Relaxed structures: Ga(010) on TaN(10−11) (ε-TaN structure)

The metal film is strained to fit the substrate, and the learned potential PET-MAD placed it. DFT then relaxed the substrate's upper half and the film's two nearest planes, with the rest of the film rigid.

The strained film alone (60 Ga atoms), relaxed in r2SCAN+rVV10:
60
Lattice="4.528 -9.3381 0 9.6289 4.6691 0 0 0 30.5336" pbc="T T F"
Ga 6.273 -4.126 14.982
Ga 8.651 -4.554 15.94
Ga 5.235 -1.895 15.92
Ga 4.738 -5.895 15.998
Ga 11.302 -5.008 16.235
Ga 10.559 1.544 16.377
Ga 3.907 0.313 16.585
Ga 6.122 -7.914 16.968
Ga 11.961 -0.635 17.041
Ga 7.958 2.147 17.028
Ga 12.95 -3.199 17.181
Ga 9.513 -6.75 17.299
Ga 10.253 -2.801 17.346
Ga 7.51 -2.506 17.255
Ga 9.152 -0.4 17.29
Ga 6.46 0.055 17.33
Ga 2.948 -1.964 17.456
Ga 9.999 3.895 17.619
Ga 6.937 -5.439 17.816
Ga 4.693 -3.881 17.808
Ga 6.546 -7.29 19.63
Ga 3.705 -7.122 19.63
Ga 10.388 -6.188 19.63
Ga 2.809 -4.489 19.63
Ga 9.492 -3.555 19.63
Ga 6.651 -3.387 19.63
Ga 5.755 -0.754 19.63
Ga 2.914 -0.585 19.63
Ga 9.597 0.348 19.63
Ga 8.701 2.982 19.63
Ga 8.019 -5.423 21.055
Ga 5.178 -5.254 21.055
Ga 11.861 -4.321 21.055
Ga 4.282 -2.621 21.055
Ga 1.441 -2.453 21.055
Ga 10.965 -1.687 21.055
Ga 8.124 -1.519 21.055
Ga 0.545 0.18 21.055
Ga 7.228 1.114 21.055
Ga 4.387 1.282 21.055
Ga 5.574 -8.523 23.412
Ga 4.677 -5.89 23.412
Ga 11.36 -4.956 23.412
Ga 8.52 -4.788 23.412
Ga 7.623 -2.154 23.412
Ga 4.783 -1.986 23.412
Ga 11.466 -1.052 23.412
Ga 3.886 0.647 23.412
Ga 10.569 1.581 23.412
Ga 7.729 1.749 23.412
Ga 7.047 -6.655 24.837
Ga 6.15 -4.022 24.837
Ga 3.31 -3.854 24.837
Ga 12.833 -3.088 24.837
Ga 9.993 -2.92 24.837
Ga 2.413 -1.221 24.837
Ga 9.096 -0.287 24.837
Ga 6.256 -0.119 24.837
Ga 5.359 2.515 24.837
Ga 9.202 3.617 24.837

The substrate's slab alone (48 N and 48 Ta atoms), relaxed in r2SCAN+rVV10:
96
Lattice="4.528 -9.3381 0 9.6289 4.6691 0 0 0 30.5336" pbc="T T F"
N 4.383 -7.619 5.5
N 2.119 -2.95 5.5
N 8.066 -2.95 5.5
N 5.802 1.719 5.5
Ta 6.181 -2.812 6.058
Ta 12.127 -2.812 6.058
Ta 3.917 1.857 6.058
Ta 9.863 1.857 6.058
N 4.543 -4.224 6.328
N 10.49 -4.224 6.328
N 2.279 0.445 6.328
N 8.226 0.445 6.328
Ta 5.288 -6.09 6.386
Ta 3.024 -1.421 6.386
Ta 8.97 -1.421 6.386
Ta 6.706 3.248 6.386
Ta 2.479 -4.6 6.712
Ta 8.426 -4.6 6.712
Ta 0.215 0.069 6.712
Ta 6.162 0.069 6.712
N 7.112 -6.317 7.314
N 4.848 -1.648 7.314
N 10.794 -1.648 7.314
N 8.53 3.021 7.314
N 6.761 -3.621 7.854
N 12.708 -3.621 7.854
N 4.497 1.048 7.854
N 10.444 1.048 7.854
Ta 4.663 -3.505 8.383
Ta 10.61 -3.505 8.383
Ta 2.399 1.164 8.383
Ta 8.346 1.164 8.383
Ta 3.958 -6.717 8.793
Ta 9.905 -6.717 8.793
N 3.061 -4.896 8.791
N 9.008 -4.896 8.791
Ta 1.694 -2.048 8.793
Ta 7.641 -2.048 8.793
N 0.797 -0.227 8.791
N 6.744 -0.227 8.791
Ta 6.933 -5.292 9.193
Ta 4.669 -0.623 9.193
Ta 10.615 -0.623 9.193
Ta 8.351 4.046 9.193
N 5.734 -7.003 9.752
N 3.47 -2.334 9.752
N 9.416 -2.334 9.752
N 7.152 2.336 9.752
N 5.33 -4.315 10.275
N 11.277 -4.315 10.275
N 3.066 0.354 10.275
N 9.012 0.354 10.275
Ta 3.245 -4.198 10.835
Ta 9.191 -4.198 10.835
Ta 0.981 0.471 10.835
Ta 6.927 0.471 10.835
Ta 8.47 -7.414 11.234
N 7.595 -5.582 11.237
Ta 6.206 -2.745 11.234
Ta 12.152 -2.745 11.234
N 5.331 -0.912 11.237
N 11.277 -0.913 11.237
Ta 9.888 1.924 11.234
N 9.013 3.757 11.237
Ta 5.511 -5.978 11.644
Ta 3.247 -1.309 11.644
Ta 9.193 -1.309 11.644
Ta 6.929 3.361 11.644
N 4.303 -7.697 12.174
N 2.04 -3.028 12.174
N 7.986 -3.028 12.174
N 5.722 1.641 12.174
N 3.939 -4.974 12.714
N 9.886 -4.974 12.714
N 1.675 -0.305 12.714
N 7.621 -0.305 12.714
Ta 7.724 -4.943 13.316
Ta 5.46 -0.274 13.316
Ta 11.406 -0.274 13.316
Ta 9.142 4.395 13.316
Ta 4.89 -3.401 13.642
Ta 10.836 -3.401 13.642
Ta 2.626 1.268 13.642
Ta 8.572 1.268 13.642
N 6.15 -6.329 13.7
N 3.886 -1.66 13.7
N 9.833 -1.66 13.7
N 7.569 3.009 13.7
Ta 4.028 -6.741 13.97
Ta 1.764 -2.072 13.97
Ta 7.71 -2.072 13.97
Ta 5.446 2.597 13.97
N 6.651 -3.637 14.527
N 12.597 -3.637 14.527
N 4.387 1.032 14.527
N 10.333 1.032 14.527

The strained film alone (60 Ga atoms), relaxed in r2SCAN+rVV10:
60
Lattice="4.528 -9.3381 0 9.6289 4.6691 0 0 0 30.5336" pbc="T T F"
Ga 5.314 -6.448 16.961
Ga 11.997 -5.514 16.961
Ga 9.39 -5.076 16.966
Ga 8.26 -2.713 16.961
Ga 5.653 -2.274 16.966
Ga 12.336 -1.34 16.966
Ga 4.523 0.089 16.961
Ga 1.916 0.527 16.966
Ga 11.206 1.023 16.961
Ga 8.599 1.461 16.966
Ga 7.904 -6.935 18.121
Ga 6.776 -4.571 18.125
Ga 4.166 -4.134 18.121
Ga 13.46 -3.637 18.125
Ga 10.849 -3.2 18.121
Ga 3.039 -1.77 18.125
Ga 9.722 -0.836 18.125
Ga 7.112 -0.399 18.121
Ga 5.985 1.965 18.125
Ga 10.058 3.337 18.121
Ga 7.297 -7.7 20.453
Ga 4.456 -7.532 20.453
Ga 3.56 -4.899 20.453
Ga 10.243 -3.965 20.453
Ga 7.402 -3.797 20.453
Ga 6.506 -1.164 20.453
Ga 3.665 -0.995 20.453
Ga 10.348 -0.062 20.453
Ga 9.452 2.572 20.453
Ga 6.611 2.74 20.453
Ga 8.77 -5.833 21.878
Ga 5.929 -5.664 21.878
Ga 12.612 -4.731 21.878
Ga 5.033 -3.031 21.878
Ga 2.192 -2.863 21.878
Ga 11.716 -2.097 21.878
Ga 8.875 -1.929 21.878
Ga 1.296 -0.23 21.878
Ga 7.979 0.704 21.878
Ga 5.138 0.872 21.878
Ga 5.428 -6.3 24.235
Ga 12.111 -5.366 24.235
Ga 9.271 -5.198 24.235
Ga 8.374 -2.564 24.235
Ga 5.534 -2.396 24.235
Ga 12.217 -1.462 24.235
Ga 4.637 0.237 24.235
Ga 1.797 0.405 24.235
Ga 11.32 1.171 24.235
Ga 8.48 1.339 24.235
Ga 7.798 -7.065 25.659
Ga 6.901 -4.432 25.659
Ga 4.061 -4.264 25.659
Ga 13.584 -3.498 25.659
Ga 10.744 -3.33 25.659
Ga 3.164 -1.631 25.659
Ga 9.847 -0.697 25.659
Ga 7.007 -0.529 25.659
Ga 6.11 2.105 25.659
Ga 9.953 3.207 25.659
